Relaxed surfaces of TeSZn2 (I-42d)

Miller indices refer to the conventional cell with roughly a = 5.7 Å, c = 11.4 Å. A slab's termination, or an adsorbate's site, needn't be the most stable one. Unless it was free, the lattice is the bulk crystal's, which may come from another functional.

A (110) slab with O added as an adsorbate (1 O, 4 S, 4 Te and 8 Zn atoms), relaxed in r2SCAN+rVV10 with the first 8 atoms held:
17
Lattice="6.9958 0 0 -2.3131 6.6023 0 0 0 20.6604" pbc="T T F"
Te 2.341 3.253 5.765
S 6.964 0.074 5.946
Zn 2.698 5.686 6.446
Zn 0.122 2.238 6.649
Zn -1.322 5.717 7.779
Te 3.393 0.065 8.149
Zn 3.447 2.701 8.078
S 5.741 3.377 8.105
Zn 0.073 2.701 9.969
Te 6.845 0.103 10.056
S 2.336 3.363 10.063
Zn 2.139 5.703 10.42
O -0.579 3.772 11.402
Zn -0.779 5.684 11.627
Zn 3.463 2.204 11.728
S 1.131 6.599 12.284
Te 5.352 3.347 13.061

A (110) slab with O added as an adsorbate (1 O, 4 S, 4 Te and 8 Zn atoms), relaxed in r2SCAN+rVV10 with the first 8 atoms held:
17
Lattice="6.9958 0 0 -2.3131 6.6023 0 0 0 20.6604" pbc="T T F"
Te 2.341 3.253 5.765
S 6.964 0.074 5.946
Zn 2.698 5.686 6.446
Zn 0.122 2.238 6.649
Zn -1.322 5.717 7.779
Te 3.393 0.065 8.149
Zn 3.447 2.701 8.078
S 5.741 3.377 8.105
S 2.152 3.4 9.956
Te 6.966 0.066 10.056
Zn -0.116 2.73 10.088
Zn 2.26 5.713 10.37
Zn 3.313 2.263 11.539
Zn -0.566 5.833 11.693
S 3.685 0.185 12.22
O 4.187 3.631 12.449
Te -0.883 3.454 12.524

A (110) slab with O added as an adsorbate (1 O, 4 S, 4 Te and 8 Zn atoms), relaxed in r2SCAN+rVV10 with the first 8 atoms held:
17
Lattice="6.9958 0 0 -2.3131 6.6023 0 0 0 20.6604" pbc="T T F"
Te 2.341 3.253 5.765
S 6.964 0.074 5.946
Zn 2.698 5.686 6.446
Zn 0.122 2.238 6.649
Zn -1.322 5.717 7.779
Te 3.393 0.065 8.149
Zn 3.447 2.701 8.078
S 5.741 3.377 8.105
S 2.152 3.423 9.914
Te -0.001 0.061 10.069
Zn -0.112 2.72 10.052
Zn 2.251 5.723 10.384
O 2.494 2.528 11.192
Zn -0.659 5.706 11.784
Zn 4.089 1.919 11.981
S 1.413 6.335 12.42
Te -0.817 3.231 12.506

A (110) slab with S added as an adsorbate (5 S, 4 Te and 8 Zn atoms), relaxed in r2SCAN+rVV10 with the first 8 atoms held:
17
Lattice="6.9958 0 0 -2.3131 6.6023 0 0 0 20.6604" pbc="T T F"
Te 2.341 3.253 5.765
S 6.964 0.074 5.946
Zn 2.698 5.686 6.446
Zn 0.122 2.238 6.649
Zn -1.322 5.717 7.779
Te 3.393 0.065 8.149
Zn 3.447 2.701 8.078
S 5.741 3.377 8.105
Zn -0.035 2.702 9.98
S 2.24 3.416 10.026
Te 6.973 0.02 10.089
Zn 2.185 5.787 10.389
Zn 2.425 2.057 11.883
Zn -0.653 5.71 11.865
S 3.587 0.14 12.267
Te -1.073 3.242 12.33
S 0.878 2.413 13.481

A (110) slab with S added as an adsorbate (5 S, 4 Te and 8 Zn atoms), relaxed in r2SCAN+rVV10 with the first 8 atoms held:
17
Lattice="6.9958 0 0 -2.3131 6.6023 0 0 0 20.6604" pbc="T T F"
Te 2.341 3.253 5.765
S 6.964 0.074 5.946
Zn 2.698 5.686 6.446
Zn 0.122 2.238 6.649
Zn -1.322 5.717 7.779
Te 3.393 0.065 8.149
Zn 3.447 2.701 8.078
S 5.741 3.377 8.105
Te 6.953 0.029 10.019
S 2.183 3.369 9.992
Zn -0.114 2.682 10.101
Zn 2.205 5.715 10.291
Zn 3.355 2.498 11.744
Zn -0.912 5.659 11.925
Te 5.74 3.159 12.415
S 1.501 5.873 12.476
S 2.478 0.829 13.059

A (110) slab with S added as an adsorbate (5 S, 4 Te and 8 Zn atoms), relaxed in r2SCAN+rVV10 with the first 8 atoms held:
17
Lattice="6.9958 0 0 -2.3131 6.6023 0 0 0 20.6604" pbc="T T F"
Te 2.341 3.253 5.765
S 6.964 0.074 5.946
Zn 2.698 5.686 6.446
Zn 0.122 2.238 6.649
Zn -1.322 5.717 7.779
Te 3.393 0.065 8.149
Zn 3.447 2.701 8.078
S 5.741 3.377 8.105
S 2.172 3.34 9.99
Te 6.949 0.035 10.083
Zn -0.153 2.683 10.123
Zn 2.307 5.592 10.228
Zn 3.652 2.434 11.451
S 3.301 0.213 11.672
Zn -1.238 5.739 12.234
Te 5.823 3.197 12.468
S 2.489 0.232 13.611

A (110) slab (4 S, 4 Te and 8 Zn atoms), relaxed in r2SCAN+rVV10 with the first 8 atoms held:
16
Lattice="6.9958 0 0 -2.3131 6.6023 0 0 0 20.6604" pbc="T T F"
Te 2.341 3.253 5.765
S 6.964 0.074 5.946
Zn 2.698 5.686 6.446
Zn 0.122 2.238 6.649
Zn -1.322 5.717 7.779
Te 3.393 0.065 8.149
Zn 3.447 2.701 8.078
S 5.741 3.377 8.105
Te 6.886 0.065 10.011
Zn -0.054 2.703 10.082
S 2.241 3.373 10.056
Zn 2.173 5.711 10.382
Zn 3.621 2.234 11.512
Zn -0.803 5.685 11.709
S 3.465 0.07 12.213
Te 5.836 3.254 12.396
